Relaxed point defects in YVO4 (I41/a)

Each is one defect in a periodic cell, named by the atoms that it adds and removes. Nearby atoms may have rearranged, and its site needn't be the most stable one. Unless it was free, the lattice is the bulk crystal's, which may come from another functional.

One interstitial S atom (O40SV10Y10, charge +5, atomic moments summing to 0.9 μB), loosely relaxed in HSE06:
61
Lattice="7.5419 2.514 -5.6017 -2.514 7.5419 -5.6017 7.5419 2.514 5.6017" pbc="T T T"
O 5.837 8.08 -9.054
O 3.763 9.548 -9.145
S 4.875 8.91 -8.343
O 5.517 10.107 -7.811
O 4.202 8.006 -7.408
Y 7.528 6.323 -6.991
O 6.525 8.194 -6.186
O 9.014 9.743 -5.979
O 1.29 7.914 -5.875
O 3.894 9.541 -5.561
V 4.992 8.262 -5.427
O 11.425 10.403 -5.431
O -1.207 7.234 -5.295
O 3.959 6.891 -5.153
O 1.242 5.468 -5.082
O 8.858 7.054 -5.129
O 6.367 5.68 -5.049
V 0.351 6.857 -4.731
V 9.956 10.89 -4.699
Y 7.568 3.968 -4.348
Y 2.493 3.719 -4.193
V 10.059 6.275 -4.202
Y 7.711 8.812 -4.196
Y 2.457 8.981 -3.922
V 5.209 6.021 -3.81
O 5.626 8.023 -3.723
O 9.568 9.952 -3.375
O 4.3 4.66 -3.287
O 9.285 5.03 -3.294
O 10.815 7.538 -3.32
O 0.699 7.603 -3.268
O 6.603 5.217 -2.489
O 3.424 7.352 -2.455
O 1.725 5.115 -2.283
O 8.263 7.611 -2.303
O 6.95 10.121 -2.308
O 3.362 2.387 -2.246
O 11.787 5.01 -2.185
O 13.187 7.765 -2.249
Y 5.077 8.921 -1.475
V 2.618 6.245 -1.423
V 7.533 6.327 -1.443
V 12.579 6.362 -1.404
Y 10.154 8.66 -1.401
V 2.522 1.282 -1.325
Y 5.083 3.644 -1.342
Y 9.991 3.805 -1.341
O 1.216 2.104 -0.599
O 3.854 5.382 -0.623
O 8.748 5.526 -0.555
O 6.296 7.084 -0.577
O 13.812 5.641 -0.466
O 11.28 6.966 -0.485
O 6.314 4.512 0.382
O 3.771 2.976 0.5
O 8.847 3.042 0.621
O 11.297 4.517 0.553
Y 5.047 6.101 1.194
V 7.545 3.837 1.412
O 8.167 5.201 2.247
O 6.749 2.786 2.512

One interstitial S atom (O40SV10Y10, charge +4), loosely relaxed in HSE06:
61
Lattice="7.5419 2.514 -5.6017 -2.514 7.5419 -5.6017 7.5419 2.514 5.6017" pbc="T T T"
O 4.353 7.53 -7.888
O 5.772 10.011 -7.899
V 5.067 8.769 -6.958
Y 7.588 6.255 -6.946
O 8.596 9.487 -6.255
O 3.761 9.537 -6.113
O 1.218 8.034 -6.007
O 6.336 8.048 -6.037
O 1.286 5.544 -5.132
O 6.361 5.55 -5.077
O -1.259 6.982 -5.065
O 3.808 6.989 -5.111
O 9.166 6.924 -4.962
O 11.307 10.564 -5.008
S 10.055 8.188 -4.875
V 0.062 6.307 -4.252
Y 2.729 8.745 -4.274
Y 2.543 3.723 -4.216
Y 7.435 3.688 -4.22
V 5.088 6.283 -4.184
V 10.02 11.334 -4.163
Y 7.373 8.919 -4.087
V 10.433 5.806 -3.816
O 10.94 7.727 -3.657
O 9.307 4.671 -3.428
O 5.688 2.579 -3.29
O 4.336 5.043 -3.287
O -0.597 5.104 -3.257
O 5.77 7.579 -3.266
O 0.968 7.475 -3.188
O 9.267 10.149 -3.182
O 11.553 5.305 -2.5
O 1.805 4.982 -2.39
O 8.427 7.505 -2.384
O 6.879 5.015 -2.312
O 3.307 7.673 -2.31
O 6.766 10.044 -2.264
O 3.194 2.559 -2.231
O 13.295 7.667 -2.24
V 2.05 6.583 -1.944
V 7.575 6.322 -1.454
V 2.498 1.259 -1.362
Y 5.07 3.774 -1.449
V 12.582 6.392 -1.404
Y 5.023 8.821 -1.381
Y 10.042 8.921 -1.364
Y 9.865 3.772 -1.301
O 1.189 1.948 -0.507
O 13.732 5.533 -0.513
O 8.815 5.587 -0.519
O 6.307 7.061 -0.547
O 11.304 7.055 -0.538
O 3.451 5.604 -0.442
O 3.8 2.863 0.505
O 8.71 3.07 0.529
O 11.262 4.448 0.472
O 6.153 4.544 0.508
V 7.441 3.84 1.411
Y 5.313 6.502 1.423
O 8.181 5.115 2.265
O 6.716 2.607 2.374

One interstitial S atom (O40SV10Y10, charge +3, atomic moments summing to 0.9 μB), loosely relaxed in HSE06:
61
Lattice="7.5419 2.514 -5.6017 -2.514 7.5419 -5.6017 7.5419 2.514 5.6017" pbc="T T T"
O 4.357 7.513 -7.882
O 5.794 9.992 -7.899
Y 7.562 6.233 -6.951
V 5.082 8.76 -6.961
O 8.602 9.516 -6.287
O 3.796 9.535 -6.109
O 1.241 8.036 -6.024
O 6.35 8.042 -6.037
O 1.284 5.54 -5.139
O 6.347 5.554 -5.063
O -1.245 7.004 -5.062
O 3.807 6.984 -5.11
O 9.107 6.948 -5.044
O 11.318 10.58 -5.004
S 9.997 8.183 -4.895
V 0.053 6.284 -4.252
Y 2.705 8.788 -4.27
Y 2.542 3.727 -4.22
Y 7.476 3.729 -4.179
V 5.073 6.284 -4.171
V 10.036 11.349 -4.152
Y 7.373 8.922 -4.087
V 10.433 5.814 -3.843
O 10.883 7.74 -3.674
O 5.709 2.587 -3.275
O 9.238 4.733 -3.27
O 4.306 5.039 -3.287
O -0.621 5.074 -3.272
O 5.765 7.589 -3.265
O 0.969 7.452 -3.216
O 9.281 10.157 -3.178
O 11.647 5.157 -2.486
O 1.78 4.973 -2.396
O 8.391 7.529 -2.371
O 6.809 5.035 -2.285
O 13.269 7.618 -2.274
O 3.317 7.665 -2.319
O 3.196 2.55 -2.247
O 6.775 10.052 -2.249
V 2.055 6.579 -1.959
V 2.511 1.264 -1.351
Y 5.044 3.753 -1.415
V 7.557 6.324 -1.446
V 12.556 6.324 -1.438
Y 5.017 8.833 -1.372
Y 10.049 8.902 -1.369
Y 9.895 3.809 -1.33
O 11.268 7.016 -0.584
O 1.215 1.964 -0.478
O 13.747 5.543 -0.519
O 8.78 5.589 -0.495
O 6.299 7.08 -0.529
O 3.426 5.63 -0.447
O 3.919 2.918 0.481
O 8.746 3.082 0.527
O 11.278 4.464 0.489
O 6.189 4.558 0.504
V 7.47 3.844 1.404
Y 5.28 6.472 1.422
O 8.202 5.106 2.285
O 6.771 2.594 2.352

One interstitial S atom (O40SV10Y10, charge +2), loosely relaxed in HSE06:
61
Lattice="7.5419 2.514 -5.6017 -2.514 7.5419 -5.6017 7.5419 2.514 5.6017" pbc="T T T"
S 4.955 9.299 -8.349
O 4.159 7.158 -7.695
Y 7.607 6.346 -7.104
V 4.654 8.186 -6.393
O 1.309 8.039 -6.116
O 6.31 8.119 -6.131
O 8.777 9.554 -6.112
O 3.717 9.549 -5.965
O 1.316 5.53 -5.083
O 6.282 5.656 -5.133
O 8.733 7.026 -5.131
O -1.196 7.111 -5.132
O 3.794 7.079 -5.084
O 11.267 10.618 -4.991
Y 7.713 4.083 -4.399
V 10.093 6.351 -4.301
Y 2.519 3.764 -4.196
V 0.045 6.323 -4.241
Y 7.514 8.802 -4.23
V 5.069 6.253 -4.108
Y 2.464 8.865 -4.121
V 9.97 11.251 -4.137
O 9.452 5.095 -3.357
O 4.328 4.964 -3.284
O -0.71 5.087 -3.307
O 10.78 7.549 -3.325
O 0.736 7.56 -3.281
O 5.722 7.586 -3.298
O 9.285 9.947 -3.336
O 6.003 2.374 -3.064
O 3.437 2.434 -2.414
O 8.238 3.019 -2.425
O 6.754 5.137 -2.387
O 1.849 5.006 -2.303
O 13.355 7.542 -2.309
O 3.27 7.56 -2.264
O 8.167 7.553 -2.336
O 6.85 10.053 -2.302
O 11.914 5.016 -2.234
V 2.61 1.247 -1.452
Y 10.104 3.842 -1.385
V 2.516 6.305 -1.384
V 7.487 6.304 -1.383
V 12.631 6.313 -1.363
Y 9.906 8.586 -1.4
Y 5.047 8.855 -1.365
Y 5.044 3.833 -1.327
O 1.364 2.103 -0.601
O 8.833 5.6 -0.564
O 11.344 7.021 -0.473
O 6.23 7.057 -0.469
O 3.769 5.587 -0.44
O 13.912 5.619 -0.438
O 3.851 3.072 0.455
O 8.854 3.09 0.508
O 6.317 4.547 0.481
O 11.353 4.522 0.52
V 7.574 3.787 1.398
Y 5.049 6.256 1.429
O 6.859 2.522 2.312
O 8.311 5.079 2.28

One interstitial S atom (O40SV10Y10, charge +1, atomic moments summing to 0.7 μB), loosely relaxed in HSE06:
61
Lattice="7.5419 2.514 -5.6017 -2.514 7.5419 -5.6017 7.5419 2.514 5.6017" pbc="T T T"
S 5.531 9.418 -8.116
O 4.265 7.161 -7.7
Y 7.609 6.271 -7.068
V 4.725 8.111 -6.384
O 1.326 8.057 -6.113
O 8.822 9.575 -6.101
O 6.375 7.982 -5.999
O 3.728 9.459 -6.028
O -1.15 7.045 -5.229
O 8.774 7.038 -5.153
O 6.27 5.549 -5.114
O 3.885 7.061 -5.055
O 1.313 5.588 -5.036
O 11.4 10.604 -5.039
Y 7.584 3.907 -4.303
V 10.074 6.311 -4.29
Y 2.511 3.767 -4.192
V -0.016 6.292 -4.204
Y 2.465 8.811 -4.156
Y 7.612 8.864 -4.217
V 10.089 11.335 -4.205
V 5.17 6.22 -4.012
O -0.747 4.93 -3.38
O 9.368 5.085 -3.352
O 5.776 2.559 -3.301
O 4.236 5 -3.274
O 10.754 7.548 -3.334
O 0.653 7.59 -3.267
O 5.771 7.646 -3.293
O 9.39 10.073 -3.295
O 6.613 5.276 -2.531
O 3.263 2.53 -2.293
O 1.762 5.034 -2.312
O 11.895 5.017 -2.294
O 3.257 7.55 -2.301
O 13.337 7.505 -2.325
O 8.198 7.619 -2.32
O 6.857 10.083 -2.317
O 8.025 3.327 -2.026
V 7.477 6.334 -1.452
V 2.561 1.255 -1.388
Y 5.077 3.733 -1.402
Y 10.147 3.9 -1.353
V 2.52 6.287 -1.402
V 12.595 6.297 -1.385
Y 9.927 8.658 -1.396
Y 5.04 8.839 -1.403
O 8.775 5.628 -0.58
O 1.267 2.026 -0.516
O 3.788 5.544 -0.509
O 13.877 5.57 -0.489
O 6.251 7.037 -0.512
O 11.292 7.013 -0.518
O 6.32 4.497 0.427
O 3.841 3.045 0.469
O 8.886 3.069 0.52
O 11.323 4.542 0.506
V 7.574 3.762 1.37
Y 5.026 6.208 1.374
O 6.845 2.499 2.271
O 8.284 5.053 2.263

One interstitial S atom (O40SV10Y10), loosely relaxed in HSE06:
61
Lattice="7.5419 2.514 -5.6017 -2.514 7.5419 -5.6017 7.5419 2.514 5.6017" pbc="T T T"
S 5.818 9.51 -7.925
O 4.241 7.186 -7.732
Y 7.619 6.239 -7.048
V 4.743 8.114 -6.431
O 1.339 8.064 -6.148
O 3.744 9.457 -6.053
O 8.829 9.551 -6.102
O 6.344 7.819 -5.914
O -1.153 7.033 -5.204
O 8.799 7.03 -5.163
O 6.28 5.458 -5.091
O 3.877 7.067 -5.08
O 11.39 10.587 -5.056
O 1.284 5.588 -5.024
V 10.084 6.296 -4.288
Y 2.51 3.773 -4.203
Y 7.569 3.795 -4.239
V -0.016 6.322 -4.153
Y 2.501 8.819 -4.17
Y 7.604 8.84 -4.226
V 10.069 11.33 -4.235
V 5.188 6.227 -4.04
O 5.728 2.564 -3.354
O 9.351 5.077 -3.364
O 0.771 7.658 -3.362
O -0.74 4.926 -3.344
O 4.222 5.038 -3.295
O 10.748 7.549 -3.332
O 5.755 7.673 -3.313
O 9.372 10.074 -3.307
O 6.56 5.371 -2.536
O 3.261 2.555 -2.294
O 1.758 5.045 -2.317
O 11.862 5.034 -2.299
O 13.332 7.5 -2.309
O 3.269 7.567 -2.28
O 8.19 7.635 -2.31
O 6.853 10.079 -2.324
O 7.855 3.476 -2.008
V 2.566 1.261 -1.406
Y 5.144 3.726 -1.435
Y 10.052 3.829 -1.397
V 2.539 6.282 -1.404
V 12.58 6.283 -1.378
V 7.474 6.351 -1.435
Y 9.923 8.663 -1.38
Y 5.044 8.832 -1.409
O 8.783 5.652 -0.568
O 1.278 1.993 -0.506
O 3.809 5.534 -0.521
O 13.859 5.526 -0.502
O 11.286 7.021 -0.507
O 6.247 7.054 -0.493
O 6.325 4.514 0.431
O 3.857 3.046 0.468
O 8.867 3.032 0.513
O 11.287 4.515 0.475
V 7.574 3.761 1.363
Y 5.033 6.234 1.392
O 6.836 2.517 2.277
O 8.294 5.037 2.26

One interstitial S atom (O40SV10Y10, charge -1, atomic moments summing to 1 μB), loosely relaxed in HSE06:
61
Lattice="7.5419 2.514 -5.6017 -2.514 7.5419 -5.6017 7.5419 2.514 5.6017" pbc="T T T"
S 5.801 9.523 -7.938
O 4.256 7.192 -7.729
Y 7.562 6.211 -6.993
V 4.731 8.109 -6.388
O 1.34 8.055 -6.139
O 3.74 9.487 -6.051
O 8.842 9.554 -6.116
O 6.356 7.853 -5.934
O -1.143 7.034 -5.219
O 6.343 5.44 -5.141
O 8.812 7.043 -5.143
O 3.842 7.096 -5.107
O 11.388 10.575 -5.071
O 1.279 5.574 -5.016
Y 7.54 3.835 -4.275
V 10.092 6.297 -4.28
Y 2.524 3.776 -4.187
V -0.027 6.322 -4.151
Y 2.517 8.814 -4.185
Y 7.591 8.84 -4.215
V 10.067 11.314 -4.246
V 5.211 6.226 -3.951
O 5.726 2.539 -3.362
O 9.352 5.078 -3.359
O 0.787 7.645 -3.361
O -0.745 4.927 -3.34
O 4.216 4.929 -3.298
O 10.761 7.547 -3.325
O 5.784 7.768 -3.318
O 9.383 10.061 -3.306
O 6.557 5.403 -2.523
O 3.267 2.535 -2.293
O 1.743 5.021 -2.29
O 11.862 5.024 -2.294
O 3.301 7.526 -2.316
O 13.318 7.485 -2.336
O 8.216 7.649 -2.291
O 6.855 10.096 -2.328
O 7.82 3.483 -2.026
Y 5.138 3.739 -1.458
V 2.571 1.258 -1.396
Y 10.04 3.823 -1.41
V 2.539 6.267 -1.413
V 12.58 6.279 -1.379
V 7.478 6.372 -1.425
Y 9.954 8.673 -1.357
Y 5.056 8.828 -1.431
O 8.77 5.64 -0.569
O 1.291 1.999 -0.504
O 3.809 5.533 -0.518
O 13.858 5.497 -0.524
O 11.279 7.007 -0.513
O 6.251 7.067 -0.477
O 6.311 4.531 0.429
O 3.852 3.045 0.461
O 8.857 3.041 0.51
O 11.275 4.5 0.481
V 7.561 3.775 1.358
Y 5.027 6.244 1.396
O 6.82 2.544 2.279
O 8.283 5.039 2.267

One interstitial S atom (O40SV10Y10, charge -2), loosely relaxed in HSE06:
61
Lattice="7.5419 2.514 -5.6017 -2.514 7.5419 -5.6017 7.5419 2.514 5.6017" pbc="T T T"
O 5.885 9.944 -7.974
O 4.337 7.499 -7.899
Y 7.527 6.267 -7.002
V 5.073 8.767 -7.016
O 1.235 8.133 -6.133
O 6.341 8.078 -6.097
O 3.835 9.521 -6.113
O 8.715 9.558 -6.021
O 5.768 5.548 -5.676
O 9.148 7.036 -5.395
O -1.254 6.927 -5.11
O 3.537 7.008 -5.128
O 11.323 10.566 -5.095
O 1.231 5.594 -5.044
V 4.961 6.32 -4.317
V 10.225 6.311 -4.284
Y 2.501 3.832 -4.235
V 10.046 11.323 -4.219
Y 7.595 3.645 -4.133
V 0.008 6.302 -4.125
Y 2.62 8.783 -4.142
Y 7.456 8.845 -4.144
S 7.161 6.202 -3.81
O 5.305 7.899 -3.467
O 4.373 5.023 -3.372
O 9.512 5.057 -3.352
O 10.802 7.635 -3.362
O 5.77 2.478 -3.276
O -0.719 4.959 -3.294
O 0.739 7.645 -3.329
O 9.309 10.106 -3.289
O 1.778 5.118 -2.355
O 13.305 7.486 -2.433
O 3.223 2.624 -2.272
O 6.76 10.127 -2.336
O 11.932 5.035 -2.182
O 3.127 7.559 -2.154
O 8.245 7.815 -2.152
O 7.008 4.575 -1.998
V 7.54 6.266 -1.537
V 2.498 1.313 -1.421
Y 5.094 3.776 -1.389
Y 10.071 3.854 -1.389
Y 4.989 8.809 -1.431
Y 10.027 8.831 -1.408
V 2.47 6.253 -1.28
V 12.596 6.385 -1.322
O 6.191 6.923 -0.7
O 8.877 5.662 -0.577
O 11.138 6.984 -0.605
O 1.226 1.972 -0.471
O 3.872 5.554 -0.537
O 13.877 5.565 -0.431
O 4.019 3.047 0.548
O 8.789 3.116 0.505
O 6.297 4.559 0.545
O 11.282 4.555 0.533
V 7.544 3.849 1.445
Y 5.053 6.299 1.363
O 6.784 2.624 2.343
O 8.31 5.136 2.319
